Relaxed point defects in NiCu2Al3 (P-3m1)

Each is one defect in a periodic cell, named by the atoms that it adds and removes. Nearby atoms may have rearranged, and its site needn't be the most stable one. Unless it was free, the lattice is the bulk crystal's, which may come from another functional.

One interstitial H atom (Al24Cu16HNi8), relaxed in r2SCAN with the lattice free:
49
Lattice="-4.0349 -7.1669 -0.1244 -0.1524 -0.088 -10.1419 12.1068 6.9898 -9.893" pbc="T T T"
H 9.012 2.761 -19.263
Cu 9.951 5.697 -18.393
Cu 5.909 0.97 -16.802
Cu 7.946 4.547 -16.752
Al 7.977 2.163 -15.859
Al 10 5.749 -15.814
Ni 3.912 -0.183 -15.159
Ni 5.925 3.406 -15.086
Al 5.964 1.001 -14.306
Al 7.977 4.586 -14.239
Cu 1.88 -1.356 -13.518
Cu 3.915 2.225 -13.442
Cu 8.022 2.189 -13.381
Cu 10.034 5.782 -13.318
Al 3.933 -0.171 -12.626
Al 5.97 3.422 -12.555
Cu -0.118 -2.51 -11.858
Cu 5.993 1.018 -11.756
Cu 1.891 1.086 -11.78
Cu 8.036 4.598 -11.655
Al 1.933 -1.326 -10.945
Al 3.979 2.253 -10.883
Al 8.045 2.203 -10.829
Al 10.09 5.823 -10.758
Ni -4.15 -7.232 -10.255
Ni -2.035 -3.617 -10.293
Ni 3.975 -0.147 -10.096
Ni 6.036 3.437 -10.006
Al -0.064 -2.479 -9.348
Al 4 -2.515 -9.29
Al 1.937 1.059 -9.29
Al 5.993 1.018 -9.247
Cu -0.083 -4.884 -8.5
Cu 1.964 -1.308 -8.433
Cu 7.928 2.135 -8.214
Al -2.101 -3.655 -7.632
Al 1.969 -3.691 -7.592
Al -0.098 -0.112 -7.592
Al 4.016 -0.124 -7.548
Cu -0.058 -2.475 -6.766
Cu 1.954 1.122 -6.735
Al 2.013 -1.28 -5.869
Al 4.022 2.3 -5.796
Ni -2.073 -3.639 -5.129
Ni -0.044 -0.057 -5.069
Al -0.021 -2.454 -4.282
Al 2.003 1.13 -4.221
Al -2.024 -3.61 -2.628
Al -0.008 -0.027 -2.538
